Relaxed surfaces of Ag (P-3m1)

Miller indices refer to the conventional cell with roughly a = 5.6 Å, c = 27.2 Å. A slab's termination, or an adsorbate's site, needn't be the most stable one. Unless it was free, the lattice is the bulk crystal's, which may come from another functional.

A (01-13) slab (Ag129), relaxed in LDA with the first 46 atoms held:
129
Lattice="5.639 0 0 -2.8195 30.8307 0 0 0 26.9974" pbc="T T F"
Ag 0 11.934 11.204
Ag 2.819 11.934 11.204
Ag 2.819 25.147 11.497
Ag 1.409 9.513 11.587
Ag 4.23 9.513 11.587
Ag -1.396 22.782 11.83
Ag 1.396 22.782 11.83
Ag 0 7.091 11.971
Ag 2.819 7.094 11.968
Ag 0 20.355 12.207
Ag 2.819 20.359 12.204
Ag 1.411 4.675 12.35
Ag 4.228 4.675 12.35
Ag -1.411 17.94 12.586
Ag 1.411 17.94 12.586
Ag 0 2.269 12.723
Ag 2.819 2.259 12.747
Ag 0 15.519 12.968
Ag 2.819 15.517 12.97
Ag -1.432 30.731 13.092
Ag 1.432 30.731 13.092
Ag 1.41 13.095 13.352
Ag 4.229 13.095 13.352
Ag 0 28.51 13.352
Ag -1.432 26.29 13.612
Ag 1.432 26.29 13.612
Ag 0 10.673 13.734
Ag 2.819 10.671 13.736
Ag 0 23.93 13.957
Ag 2.819 23.921 13.981
Ag 1.409 8.25 14.118
Ag 4.23 8.25 14.118
Ag -1.409 21.514 14.355
Ag 1.409 21.514 14.355
Ag 0 5.831 14.5
Ag 2.819 5.835 14.497
Ag 0 19.096 14.736
Ag 2.819 19.099 14.733
Ag 1.424 3.408 14.874
Ag 4.215 3.408 14.874
Ag -1.41 16.676 15.118
Ag 1.41 16.676 15.118
Ag 0 1.042 15.207
Ag 0 14.255 15.501
Ag 2.819 14.255 15.501
Ag 0 27.468 15.794
Ag 1.409 7.141 7.395
Ag 4.23 7.141 7.395
Ag -0.001 22.739 7.366
Ag -1.41 20.377 7.591
Ag 1.41 20.378 7.591
Ag 0 4.769 7.682
Ag 2.82 4.767 7.69
Ag 0 17.981 7.926
Ag 2.82 17.993 7.925
Ag 1.409 2.395 8.047
Ag 4.23 2.395 8.046
Ag -1.411 15.594 8.296
Ag 1.412 15.594 8.296
Ag -0.001 0.035 8.446
Ag 2.82 0.037 8.453
Ag 0 13.206 8.671
Ag 2.819 13.205 8.674
Ag 1.408 10.816 9.034
Ag 4.23 10.816 9.034
Ag -1.427 28.576 8.969
Ag 1.428 28.574 8.97
Ag 2.823 26.324 9.106
Ag 0 8.436 9.395
Ag 2.819 8.44 9.393
Ag -1.396 24.038 9.352
Ag 1.397 24.038 9.351
Ag 2.82 21.642 9.642
Ag 0 21.601 9.735
Ag 1.411 5.965 9.848
Ag 4.227 5.965 9.848
Ag -1.417 19.18 10.079
Ag 1.417 19.18 10.079
Ag -0.001 3.541 10.201
Ag 2.819 3.536 10.207
Ag 0 16.76 10.444
Ag 2.819 16.757 10.446
Ag 1.389 1.126 10.584
Ag 4.249 1.127 10.584
Ag 1.41 14.346 10.828
Ag 4.229 14.346 10.828
Ag 0 29.633 10.976
Ag 1.409 11.851 15.884
Ag 4.23 11.852 15.884
Ag -1.423 25.092 16.118
Ag 1.425 25.092 16.117
Ag 0.001 9.437 16.256
Ag 2.82 9.435 16.258
Ag 0.001 22.672 16.492
Ag 2.82 22.67 16.498
Ag 1.404 7.015 16.624
Ag 4.236 7.015 16.624
Ag -1.408 20.253 16.877
Ag 1.409 20.254 16.877
Ag 2.82 4.591 16.963
Ag 0 4.548 17.06
Ag 0.001 17.817 17.238
Ag 2.82 17.822 17.234
Ag 1.423 2.147 17.35
Ag 4.217 2.148 17.349
Ag 2.817 30.693 17.599
Ag 1.412 15.351 17.698
Ag 4.227 15.351 17.698
Ag -1.427 28.453 17.834
Ag 1.427 28.451 17.833
Ag 0.001 12.973 18.055
Ag 2.82 12.973 18.061
Ag 0 26.143 18.269
Ag 2.821 26.144 18.268
Ag 1.408 10.589 18.41
Ag 4.231 10.59 18.41
Ag -1.41 23.784 18.658
Ag 1.411 23.785 18.658
Ag 0 8.196 18.779
Ag 2.82 8.208 18.779
Ag 0 21.408 19.021
Ag 2.82 21.404 19.027
Ag 1.41 5.815 19.108
Ag 4.229 5.815 19.108
Ag 2.821 3.451 19.325
Ag -1.408 19.027 19.397
Ag 1.408 19.027 19.397
Ag 0 16.649 19.699
Ag 2.819 16.654 19.695

A (10-15) slab (Ag129), relaxed in LDA with the first 68 atoms held:
129
Lattice="5.639 0 0 2.8195 36.498 0 0 0 28.5402" pbc="T T F"
Ag 1.409 3.295 11.448
Ag 4.23 3.295 11.448
Ag 2.819 21.767 11.649
Ag 5.639 21.771 11.652
Ag 1.409 6.098 11.779
Ag 4.23 6.098 11.779
Ag 2.819 24.562 11.974
Ag 5.639 24.588 11.975
Ag 1.409 8.907 12.118
Ag 4.23 8.907 12.118
Ag 2.819 27.314 12.294
Ag 1.41 11.715 12.455
Ag 4.229 11.715 12.455
Ag 2.819 29.964 12.455
Ag 2.819 32.614 12.616
Ag 1.41 14.523 12.792
Ag 4.229 14.523 12.792
Ag 5.639 35.34 12.936
Ag 2.819 35.365 12.937
Ag 1.411 17.331 13.131
Ag 4.228 17.331 13.131
Ag 2.819 1.658 13.259
Ag 5.639 1.663 13.262
Ag 4.228 20.134 13.463
Ag 7.049 20.134 13.463
Ag 2.819 4.463 13.596
Ag 5.639 4.468 13.598
Ag 4.215 22.938 13.808
Ag 7.063 22.938 13.808
Ag 2.819 7.271 13.931
Ag 5.639 7.274 13.932
Ag 4.207 25.706 14.081
Ag 7.071 25.706 14.081
Ag 2.819 10.081 14.27
Ag 5.639 10.081 14.27
Ag 4.251 30.955 14.459
Ag 7.027 30.955 14.459
Ag 2.819 12.891 14.609
Ag 5.639 12.889 14.608
Ag 4.243 33.722 14.732
Ag 7.035 33.722 14.732
Ag 2.819 15.699 14.945
Ag 5.639 15.695 14.943
Ag 1.411 0.028 15.077
Ag 4.228 0.028 15.077
Ag 2.819 18.504 15.281
Ag 5.639 18.5 15.279
Ag 1.411 2.831 15.409
Ag 4.228 2.831 15.409
Ag 2.819 21.321 15.605
Ag 5.639 21.295 15.603
Ag 1.41 5.64 15.748
Ag 4.229 5.64 15.748
Ag 5.639 24.047 15.924
Ag 1.41 8.448 16.085
Ag 4.229 8.448 16.085
Ag 5.639 26.697 16.085
Ag 5.639 29.347 16.246
Ag 1.409 11.256 16.422
Ag 4.23 11.256 16.422
Ag 2.819 32.073 16.565
Ag 5.639 32.098 16.567
Ag 1.409 14.064 16.761
Ag 4.23 14.064 16.761
Ag 2.819 34.889 16.889
Ag 5.639 34.894 16.891
Ag 1.409 16.867 17.092
Ag 4.23 16.867 17.092
Ag 1.4 1.013 7.302
Ag 4.24 1.015 7.301
Ag 1.403 3.791 7.524
Ag 4.236 3.794 7.524
Ag 1.409 6.583 7.836
Ag 4.231 6.585 7.835
Ag 1.411 9.386 8.173
Ag 4.229 9.387 8.173
Ag 1.412 12.186 8.507
Ag 4.227 12.187 8.508
Ag 1.409 14.989 8.844
Ag 4.23 14.991 8.844
Ag 5.64 33.218 8.83
Ag 5.642 35.86 9.013
Ag 1.408 17.786 9.179
Ag 4.231 17.787 9.179
Ag 2.821 2.14 9.331
Ag 5.638 2.124 9.335
Ag 4.229 20.57 9.514
Ag 7.048 20.569 9.514
Ag 2.82 4.946 9.625
Ag 5.638 4.947 9.632
Ag 4.231 23.34 9.906
Ag 7.047 23.34 9.906
Ag 2.821 7.747 9.958
Ag 5.639 7.75 9.956
Ag 2.82 10.551 10.294
Ag 5.638 10.552 10.291
Ag 2.82 13.358 10.629
Ag 5.638 13.358 10.631
Ag 4.206 34.211 10.826
Ag 7.072 34.211 10.828
Ag 2.821 16.157 10.967
Ag 5.638 16.164 10.967
Ag 1.396 0.492 11.115
Ag 4.244 0.49 11.115
Ag 2.82 18.963 11.304
Ag 5.638 18.966 11.307
Ag 2.82 1.203 17.196
Ag 5.639 1.191 17.196
Ag 4.245 19.684 17.423
Ag 7.033 19.685 17.424
Ag 2.82 3.999 17.532
Ag 5.638 3.996 17.527
Ag 4.229 22.45 17.687
Ag 7.049 22.451 17.688
Ag 2.82 6.811 17.868
Ag 5.638 6.807 17.865
Ag 2.82 9.61 18.208
Ag 5.638 9.608 18.205
Ag 2.82 12.396 18.538
Ag 5.639 12.394 18.542
Ag 5.639 15.144 18.942
Ag 2.82 15.152 18.945
Ag 2.82 18.036 19.178
Ag 5.639 18.046 19.17
Ag 2.819 20.867 19.455
Ag 1.405 16.463 20.934
Ag 4.234 16.463 20.934
Ag 4.241 19.249 21.164
Ag 7.038 19.249 21.164

A (10-10) slab (Ag129), relaxed in LDA with the first 49 atoms held:
129
Lattice="5.639 0 0 0 27.1274 0 0 0 29.0514" pbc="T T F"
Ag 1.411 6.632 12.084
Ag 4.228 6.632 12.084
Ag 1.41 13.564 12.084
Ag 4.229 13.564 12.084
Ag 1.409 20.496 12.083
Ag 4.23 20.496 12.083
Ag 0 2.077 12.873
Ag 0 8.937 12.899
Ag 2.819 8.941 12.898
Ag 0 15.876 12.898
Ag 2.819 15.879 12.898
Ag 0 22.81 12.882
Ag 2.819 22.79 12.898
Ag 1.424 4.317 13.704
Ag 4.215 4.317 13.704
Ag 1.409 11.251 13.712
Ag 4.23 11.251 13.712
Ag 1.409 18.19 13.712
Ag 4.23 18.19 13.712
Ag 1.432 25.05 13.699
Ag 4.207 25.05 13.699
Ag 0 0 14.526
Ag 0 6.627 14.526
Ag 2.819 6.632 14.525
Ag 0 13.564 14.526
Ag 2.819 13.564 14.526
Ag 0 20.501 14.526
Ag 2.819 20.496 14.527
Ag 1.409 8.937 15.339
Ag 4.23 8.937 15.339
Ag 1.409 15.876 15.339
Ag 4.23 15.876 15.339
Ag 1.424 22.81 15.348
Ag 4.215 22.81 15.348
Ag 1.432 2.077 15.352
Ag 4.207 2.077 15.352
Ag 0 4.317 16.17
Ag 2.819 4.337 16.154
Ag 2.819 11.248 16.154
Ag 0 11.251 16.153
Ag 0 18.19 16.152
Ag 2.819 18.186 16.154
Ag 0 25.05 16.179
Ag 1.409 6.632 16.968
Ag 4.23 6.632 16.968
Ag 1.41 13.564 16.967
Ag 4.229 13.564 16.967
Ag 1.411 20.496 16.967
Ag 4.228 20.496 16.967
Ag 1.408 13.588 7.301
Ag 4.231 13.588 7.301
Ag 1.408 20.499 7.298
Ag 4.231 20.499 7.298
Ag 0 15.866 8.007
Ag 2.819 15.864 8.009
Ag 0 22.769 8.041
Ag 2.819 22.763 8.048
Ag 0 8.967 8.086
Ag 2.819 8.962 8.089
Ag 2.819 2.234 8.249
Ag 1.411 18.138 8.744
Ag 4.228 18.138 8.744
Ag 1.411 11.245 8.756
Ag 4.228 11.245 8.756
Ag 1.392 4.411 8.878
Ag 4.247 4.411 8.878
Ag 1.376 24.98 8.943
Ag 4.263 24.98 8.943
Ag 0 6.665 9.586
Ag 2.819 6.659 9.592
Ag 0 13.52 9.662
Ag 2.819 13.524 9.661
Ag 0 20.414 9.656
Ag 2.819 20.429 9.659
Ag 2.819 27.109 9.671
Ag 1.381 2.065 10.547
Ag 4.258 2.065 10.547
Ag 1.41 8.937 10.462
Ag 4.229 8.937 10.462
Ag 1.408 15.867 10.45
Ag 4.23 15.867 10.45
Ag 1.393 22.764 10.49
Ag 4.246 22.764 10.49
Ag 2.819 4.328 11.303
Ag 0 4.356 11.281
Ag 0 11.242 11.268
Ag 2.819 11.246 11.264
Ag 0 18.167 11.261
Ag 2.819 18.17 11.256
Ag 2.819 25.049 11.34
Ag 2.819 2.08 17.712
Ag 2.819 22.796 17.75
Ag 0 8.97 17.787
Ag 2.819 8.965 17.79
Ag 0 15.863 17.778
Ag 2.819 15.859 17.783
Ag 0 22.769 17.77
Ag 1.379 25.06 18.506
Ag 4.26 25.06 18.506
Ag 1.392 4.365 18.562
Ag 4.247 4.365 18.562
Ag 1.41 11.29 18.593
Ag 4.229 11.29 18.593
Ag 1.41 18.193 18.569
Ag 4.229 18.193 18.569
Ag 2.819 0.016 19.38
Ag 0 6.718 19.391
Ag 2.819 6.702 19.389
Ag 0 13.591 19.472
Ag 2.819 13.588 19.475
Ag 0 20.456 19.468
Ag 2.819 20.461 19.465
Ag 1.377 2.147 20.108
Ag 4.262 2.147 20.108
Ag 1.41 15.853 20.228
Ag 4.229 15.853 20.228
Ag 1.392 22.711 20.172
Ag 4.247 22.711 20.172
Ag 1.412 8.986 20.302
Ag 4.227 8.986 20.302
Ag 2.819 24.888 20.801
Ag 0 18.125 20.935
Ag 2.819 18.128 20.931
Ag 0 4.359 21.007
Ag 2.819 4.368 21
Ag 0 11.273 20.961
Ag 2.819 11.275 20.966
Ag 1.407 6.631 21.751
Ag 4.232 6.631 21.751

A (10-13) slab (Ag129), relaxed in LDA with the first 51 atoms held:
129
Lattice="5.639 0 0 2.8195 30.8307 0 0 0 27.4951" pbc="T T F"
Ag 2.819 29.705 11.354
Ag 5.639 29.7 11.352
Ag 1.409 14.553 11.497
Ag 4.23 14.553 11.497
Ag 2.819 26.911 11.697
Ag 5.639 26.886 11.701
Ag 1.409 11.751 11.835
Ag 4.23 11.751 11.835
Ag 2.819 24.162 12.033
Ag 1.409 8.941 12.167
Ag 4.23 8.941 12.167
Ag 1.41 6.133 12.5
Ag 4.229 6.133 12.5
Ag 2.819 21.548 12.5
Ag 1.41 3.325 12.834
Ag 4.229 3.325 12.834
Ag 2.819 18.935 12.968
Ag 1.411 0.515 13.166
Ag 4.228 0.515 13.166
Ag 2.819 16.185 13.304
Ag 5.639 16.211 13.299
Ag 4.23 28.544 13.504
Ag 7.048 28.544 13.504
Ag 2.819 13.392 13.647
Ag 5.639 13.397 13.648
Ag 4.243 25.737 13.828
Ag 7.035 25.737 13.828
Ag 2.819 10.587 13.981
Ag 5.639 10.591 13.981
Ag 4.251 22.983 14.215
Ag 7.027 22.983 14.215
Ag 2.819 7.781 14.316
Ag 5.639 7.784 14.317
Ag 2.819 4.973 14.649
Ag 5.639 4.973 14.649
Ag 2.819 2.165 14.982
Ag 5.639 2.162 14.981
Ag 4.207 17.793 15.083
Ag 7.071 17.793 15.083
Ag 2.819 30.185 15.316
Ag 5.639 30.189 15.317
Ag 1.424 15.039 15.469
Ag 4.215 15.039 15.469
Ag 2.819 27.379 15.649
Ag 5.639 27.384 15.651
Ag 1.411 12.232 15.794
Ag 4.228 12.232 15.794
Ag 2.819 24.566 15.998
Ag 5.639 24.591 15.993
Ag 1.411 9.43 16.132
Ag 4.228 9.43 16.132
Ag 4.227 16.762 7.263
Ag 7.05 16.763 7.262
Ag 1.41 13.997 7.535
Ag 4.229 13.996 7.535
Ag 1.41 11.231 7.877
Ag 4.229 11.232 7.877
Ag 5.639 26.4 8.017
Ag 1.411 8.447 8.217
Ag 4.228 8.448 8.217
Ag 5.641 23.703 8.39
Ag 1.41 5.651 8.551
Ag 4.229 5.652 8.551
Ag 1.41 2.854 8.884
Ag 4.229 2.855 8.884
Ag 5.638 21.153 8.853
Ag 2.819 18.459 8.971
Ag 5.639 18.451 8.965
Ag 1.409 0.06 9.222
Ag 4.23 0.061 9.223
Ag 2.819 15.66 9.343
Ag 5.639 15.655 9.34
Ag 4.214 28.12 9.535
Ag 7.064 28.121 9.534
Ag 2.819 12.883 9.672
Ag 5.639 12.88 9.672
Ag 2.819 10.094 10.008
Ag 5.639 10.087 10.006
Ag 4.194 25.268 9.979
Ag 7.087 25.27 9.978
Ag 2.819 7.292 10.342
Ag 5.639 7.291 10.339
Ag 2.819 4.486 10.672
Ag 5.639 4.489 10.673
Ag 4.229 20.027 10.813
Ag 7.048 20.028 10.813
Ag 2.82 1.683 11.007
Ag 5.639 1.686 11.008
Ag 4.243 17.323 11.168
Ag 7.034 17.323 11.168
Ag 5.639 21.878 16.303
Ag 1.41 6.612 16.471
Ag 4.229 6.612 16.47
Ag 1.409 3.808 16.81
Ag 4.23 3.808 16.809
Ag 5.639 19.268 16.803
Ag 1.411 1.013 17.143
Ag 4.228 1.013 17.143
Ag 5.638 16.645 17.216
Ag 4.227 29.049 17.477
Ag 7.051 29.049 17.477
Ag 5.639 13.85 17.564
Ag 2.819 13.862 17.553
Ag 4.229 26.274 17.817
Ag 7.049 26.274 17.816
Ag 2.819 10.991 17.996
Ag 5.639 10.997 18
Ag 4.215 23.523 18.128
Ag 7.063 23.523 18.128
Ag 2.819 8.227 18.256
Ag 5.639 8.227 18.254
Ag 4.201 20.818 18.449
Ag 7.076 20.818 18.449
Ag 2.82 5.445 18.594
Ag 5.639 5.446 18.597
Ag 2.82 2.654 18.939
Ag 5.639 2.653 18.934
Ag 1.424 15.479 19.238
Ag 4.214 15.479 19.238
Ag 2.819 30.701 19.273
Ag 5.639 30.7 19.268
Ag 1.414 12.723 19.638
Ag 4.225 12.724 19.638
Ag 2.819 27.929 19.617
Ag 5.639 27.928 19.611
Ag 2.819 25.178 19.968
Ag 5.639 25.177 19.965
Ag 2.819 22.423 20.213
Ag 5.639 22.444 20.22

A (10-10) slab (Ag129), relaxed in LDA with the first 43 atoms held:
129
Lattice="5.639 0 0 0 27.1274 0 0 0 28.2623" pbc="T T F"
Ag 1.411 6.632 12.084
Ag 4.228 6.632 12.084
Ag 1.41 13.564 12.084
Ag 4.229 13.564 12.084
Ag 1.409 20.496 12.083
Ag 4.23 20.496 12.083
Ag 0 2.077 12.873
Ag 0 8.937 12.899
Ag 2.819 8.941 12.898
Ag 0 15.876 12.898
Ag 2.819 15.879 12.898
Ag 0 22.81 12.882
Ag 2.819 22.79 12.898
Ag 1.424 4.317 13.704
Ag 4.215 4.317 13.704
Ag 1.409 11.251 13.712
Ag 4.23 11.251 13.712
Ag 1.409 18.19 13.712
Ag 4.23 18.19 13.712
Ag 1.432 25.05 13.699
Ag 4.207 25.05 13.699
Ag 0 0 14.526
Ag 0 6.627 14.526
Ag 2.819 6.632 14.525
Ag 0 13.564 14.526
Ag 2.819 13.564 14.526
Ag 0 20.501 14.526
Ag 2.819 20.496 14.527
Ag 1.409 8.937 15.339
Ag 4.23 8.937 15.339
Ag 1.409 15.876 15.339
Ag 4.23 15.876 15.339
Ag 1.424 22.81 15.348
Ag 4.215 22.81 15.348
Ag 1.432 2.077 15.352
Ag 4.207 2.077 15.352
Ag 0 4.317 16.17
Ag 2.819 4.337 16.154
Ag 2.819 11.248 16.154
Ag 0 11.251 16.153
Ag 0 18.19 16.152
Ag 2.819 18.186 16.154
Ag 0 25.05 16.179
Ag 1.41 6.685 7.313
Ag 4.229 6.685 7.313
Ag 1.408 13.585 7.302
Ag 4.231 13.585 7.302
Ag 1.408 20.494 7.298
Ag 4.231 20.494 7.298
Ag 0 8.968 8.015
Ag 2.819 8.965 8.016
Ag 0 15.863 8.01
Ag 2.819 15.862 8.009
Ag 0 22.766 8.042
Ag 2.819 22.757 8.049
Ag 2.819 2.199 8.207
Ag 1.411 18.135 8.747
Ag 4.228 18.135 8.747
Ag 1.393 4.381 8.818
Ag 4.246 4.381 8.818
Ag 1.411 11.237 8.754
Ag 4.228 11.237 8.754
Ag 1.379 24.975 8.938
Ag 4.26 24.975 8.938
Ag 0 6.645 9.672
Ag 2.819 6.646 9.679
Ag 0 13.523 9.66
Ag 2.819 13.528 9.659
Ag 0 20.415 9.655
Ag 2.819 20.428 9.659
Ag 2.819 27.108 9.678
Ag 1.376 2.075 10.514
Ag 4.263 2.075 10.514
Ag 1.409 8.965 10.457
Ag 4.23 8.965 10.457
Ag 1.409 15.87 10.451
Ag 4.23 15.87 10.451
Ag 1.393 22.763 10.491
Ag 4.246 22.763 10.491
Ag 0 4.343 11.274
Ag 2.819 4.311 11.298
Ag 0 11.252 11.265
Ag 2.819 11.254 11.259
Ag 0 18.168 11.263
Ag 2.819 18.171 11.258
Ag 2.819 25.047 11.339
Ag 1.406 6.658 16.975
Ag 4.233 6.658 16.975
Ag 1.41 13.568 16.975
Ag 4.229 13.568 16.975
Ag 1.412 20.489 16.976
Ag 4.227 20.489 16.976
Ag 2.819 2.087 17.707
Ag 2.819 22.793 17.75
Ag 0 8.963 17.789
Ag 2.819 8.957 17.786
Ag 0 15.865 17.777
Ag 2.819 15.863 17.783
Ag 0 22.764 17.77
Ag 1.395 4.407 18.549
Ag 4.244 4.407 18.549
Ag 1.377 25.052 18.51
Ag 4.262 25.052 18.51
Ag 1.411 11.302 18.578
Ag 4.228 11.302 18.578
Ag 1.409 18.193 18.573
Ag 4.23 18.193 18.573
Ag 2.819 0.01 19.363
Ag 0 6.708 19.486
Ag 2.819 6.704 19.478
Ag 0 13.595 19.478
Ag 2.819 13.592 19.482
Ag 0 20.459 19.472
Ag 2.819 20.463 19.471
Ag 1.376 2.143 20.082
Ag 4.263 2.143 20.082
Ag 1.412 8.974 20.23
Ag 4.227 8.974 20.23
Ag 1.409 15.861 20.224
Ag 4.23 15.861 20.224
Ag 1.392 22.714 20.172
Ag 4.247 22.714 20.172
Ag 2.819 24.89 20.805
Ag 0 4.364 20.915
Ag 2.819 4.38 20.906
Ag 0 11.251 20.935
Ag 2.819 11.254 20.941
Ag 0 18.13 20.941
Ag 2.819 18.13 20.936

A (10-12) slab (Ag129), relaxed in LDA with the first 51 atoms held:
129
Lattice="5.639 0 0 0 28.8321 0 0 0 28.1685" pbc="T T F"
Ag 1.41 5.899 11.727
Ag 4.229 5.899 11.727
Ag 0 27.398 11.682
Ag 2.819 27.374 11.691
Ag 0 13.255 11.779
Ag 2.819 13.251 11.779
Ag 1.432 20.54 11.795
Ag 4.207 20.54 11.795
Ag 0 24.729 12.424
Ag 1.411 3.17 12.474
Ag 4.228 3.17 12.474
Ag 0 10.529 12.529
Ag 2.819 10.526 12.528
Ag 1.424 17.875 12.587
Ag 4.215 17.875 12.587
Ag 1.411 0.449 13.226
Ag 4.228 0.449 13.226
Ag 0 7.799 13.276
Ag 2.819 7.799 13.276
Ag 1.411 15.148 13.327
Ag 4.228 15.148 13.327
Ag 0 22.215 13.276
Ag 0 5.069 14.023
Ag 2.819 5.072 14.024
Ag 1.424 26.555 13.965
Ag 4.215 26.555 13.965
Ag 1.411 12.427 14.078
Ag 4.228 12.427 14.078
Ag 0 19.7 14.128
Ag 0 2.342 14.773
Ag 2.819 2.347 14.774
Ag 1.41 9.699 14.825
Ag 4.229 9.699 14.825
Ag 1.432 23.889 14.758
Ag 4.207 23.889 14.758
Ag 0 17.031 14.87
Ag 2.819 17.056 14.862
Ag 0 28.45 15.521
Ag 2.819 28.455 15.522
Ag 1.41 6.972 15.574
Ag 4.229 6.972 15.574
Ag 0 14.321 15.625
Ag 2.819 14.326 15.626
Ag 1.409 4.244 16.322
Ag 4.23 4.244 16.322
Ag 0 25.72 16.285
Ag 2.819 25.744 16.277
Ag 0 11.596 16.374
Ag 2.819 11.601 16.374
Ag 1.388 18.886 16.389
Ag 4.251 18.886 16.389
Ag 1.334 21.992 7.467
Ag 4.305 21.992 7.467
Ag 1.409 4.804 7.969
Ag 4.23 4.804 7.969
Ag 0 12.13 8.02
Ag 2.819 12.132 8.022
Ag 1.38 19.403 8.041
Ag 4.259 19.403 8.041
Ag 2.819 26.396 8.094
Ag 1.41 2.118 8.65
Ag 4.229 2.118 8.65
Ag 2.819 9.449 8.701
Ag 0 9.451 8.703
Ag 1.408 16.761 8.746
Ag 4.231 16.761 8.746
Ag 2.819 23.803 8.751
Ag 0 6.762 9.35
Ag 2.819 6.758 9.355
Ag 1.408 14.087 9.401
Ag 4.231 14.087 9.401
Ag 1.392 28.28 9.371
Ag 4.247 28.28 9.371
Ag 2.819 21.27 9.603
Ag 0 4.013 10.19
Ag 2.819 4.011 10.189
Ag 1.411 11.345 10.246
Ag 4.228 11.345 10.246
Ag 1.376 25.522 10.214
Ag 4.263 25.522 10.214
Ag 2.819 18.627 10.285
Ag 0 18.659 10.297
Ag 0 1.283 10.924
Ag 2.819 1.282 10.929
Ag 1.409 8.601 10.964
Ag 4.23 8.601 10.964
Ag 0 15.934 11.015
Ag 2.819 15.924 11.019
Ag 2.819 23.08 16.972
Ag 1.406 1.524 17.082
Ag 4.233 1.524 17.082
Ag 0 8.862 17.136
Ag 2.819 8.864 17.135
Ag 1.385 16.199 17.182
Ag 4.254 16.199 17.182
Ag 1.409 27.682 17.843
Ag 4.23 27.682 17.843
Ag 0 6.17 17.89
Ag 2.819 6.17 17.889
Ag 1.41 13.476 17.925
Ag 4.229 13.476 17.925
Ag 2.819 20.565 17.888
Ag 1.396 24.987 18.534
Ag 4.243 24.987 18.534
Ag 0 3.439 18.614
Ag 2.819 3.432 18.609
Ag 2.819 17.981 18.609
Ag 1.41 10.758 18.661
Ag 4.229 10.758 18.661
Ag 1.377 22.358 19.246
Ag 4.262 22.358 19.246
Ag 0 15.332 19.429
Ag 2.819 15.344 19.437
Ag 0 0.707 19.452
Ag 2.819 0.703 19.455
Ag 1.411 8.014 19.505
Ag 4.228 8.014 19.505
Ag 0 26.873 20.126
Ag 2.819 26.867 20.121
Ag 1.41 5.332 20.156
Ag 4.229 5.332 20.156
Ag 0 12.657 20.201
Ag 2.819 12.663 20.201
Ag 1.41 2.656 20.841
Ag 4.229 2.656 20.841
Ag 0 24.196 20.759
Ag 2.819 24.213 20.762
Ag 0 9.975 20.885
Ag 2.819 9.974 20.885

A (10-12) slab (Ag129), relaxed in LDA with the first 79 atoms held:
129
Lattice="5.639 0 0 0 28.8321 0 0 0 31.1431" pbc="T T F"
Ag 0 4.001 11.707
Ag 2.819 3.997 11.706
Ag 1.388 25.544 11.691
Ag 4.251 25.544 11.691
Ag 1.409 11.353 11.758
Ag 4.23 11.353 11.758
Ag 0 18.71 11.795
Ag 2.819 18.686 11.803
Ag 0 1.277 12.455
Ag 2.819 1.272 12.454
Ag 1.41 8.626 12.507
Ag 4.229 8.626 12.507
Ag 0 15.98 12.559
Ag 2.819 15.975 12.558
Ag 0 27.398 13.21
Ag 2.819 27.374 13.219
Ag 1.41 5.899 13.255
Ag 4.229 5.899 13.255
Ag 0 13.255 13.307
Ag 2.819 13.251 13.307
Ag 1.432 20.54 13.323
Ag 4.207 20.54 13.323
Ag 1.411 3.17 14.002
Ag 4.228 3.17 14.002
Ag 0 24.729 13.952
Ag 0 10.529 14.057
Ag 2.819 10.526 14.056
Ag 1.424 17.875 14.115
Ag 4.215 17.875 14.115
Ag 1.411 0.449 14.754
Ag 4.228 0.449 14.754
Ag 0 7.799 14.804
Ag 2.819 7.799 14.804
Ag 0 22.215 14.804
Ag 1.411 15.148 14.854
Ag 4.228 15.148 14.854
Ag 1.424 26.555 15.493
Ag 4.215 26.555 15.493
Ag 0 5.069 15.551
Ag 2.819 5.072 15.552
Ag 1.411 12.427 15.606
Ag 4.228 12.427 15.606
Ag 0 19.7 15.656
Ag 0 2.342 16.301
Ag 2.819 2.347 16.301
Ag 1.432 23.889 16.285
Ag 4.207 23.889 16.285
Ag 1.41 9.699 16.353
Ag 4.229 9.699 16.353
Ag 0 17.031 16.398
Ag 2.819 17.056 16.389
Ag 0 28.45 17.049
Ag 2.819 28.455 17.05
Ag 1.41 6.972 17.101
Ag 4.229 6.972 17.101
Ag 0 14.321 17.153
Ag 2.819 14.326 17.154
Ag 1.409 4.244 17.85
Ag 4.23 4.244 17.85
Ag 0 25.72 17.813
Ag 2.819 25.744 17.805
Ag 0 11.596 17.901
Ag 2.819 11.601 17.902
Ag 1.388 18.886 17.917
Ag 4.251 18.886 17.917
Ag 2.819 23.075 18.547
Ag 1.409 1.516 18.597
Ag 4.23 1.516 18.597
Ag 0 8.872 18.651
Ag 2.819 8.875 18.652
Ag 1.396 16.22 18.71
Ag 4.243 16.22 18.71
Ag 1.409 27.627 19.348
Ag 4.23 27.627 19.348
Ag 0 6.145 19.399
Ag 2.819 6.145 19.399
Ag 1.409 13.494 19.449
Ag 4.23 13.494 19.449
Ag 2.819 20.561 19.399
Ag 0 20.197 7.31
Ag 2.819 20.175 7.303
Ag 0 17.511 7.962
Ag 2.819 17.513 7.966
Ag 0 14.841 8.717
Ag 2.819 14.843 8.721
Ag 1.382 22.044 8.817
Ag 4.257 22.044 8.817
Ag 0 12.153 9.476
Ag 2.819 12.155 9.481
Ag 1.397 19.421 9.536
Ag 4.242 19.421 9.536
Ag 2.819 26.464 9.586
Ag 0 9.451 10.239
Ag 2.819 9.452 10.236
Ag 2.819 23.848 10.18
Ag 1.409 16.748 10.252
Ag 4.23 16.748 10.252
Ag 0 6.729 10.986
Ag 2.819 6.729 10.989
Ag 1.407 14.058 11
Ag 4.232 14.058 11
Ag 1.392 28.281 10.957
Ag 4.247 28.281 10.957
Ag 2.819 21.335 11.096
Ag 2.819 18.008 20.09
Ag 1.392 24.95 20.08
Ag 4.247 24.95 20.08
Ag 0 3.438 20.158
Ag 2.819 3.428 20.156
Ag 1.41 10.762 20.172
Ag 4.229 10.762 20.172
Ag 1.378 22.336 20.816
Ag 4.261 22.336 20.816
Ag 0 0.731 20.904
Ag 2.819 0.728 20.906
Ag 1.41 8.04 20.921
Ag 4.229 8.04 20.921
Ag 0 26.879 21.645
Ag 2.819 26.871 21.639
Ag 1.41 5.33 21.675
Ag 4.229 5.33 21.675
Ag 1.408 2.627 22.435
Ag 4.231 2.627 22.435
Ag 0 24.143 22.388
Ag 2.819 24.158 22.382
Ag 1.409 28.774 23.186
Ag 4.23 28.774 23.186
Ag 1.407 26.062 23.847
Ag 4.232 26.062 23.847
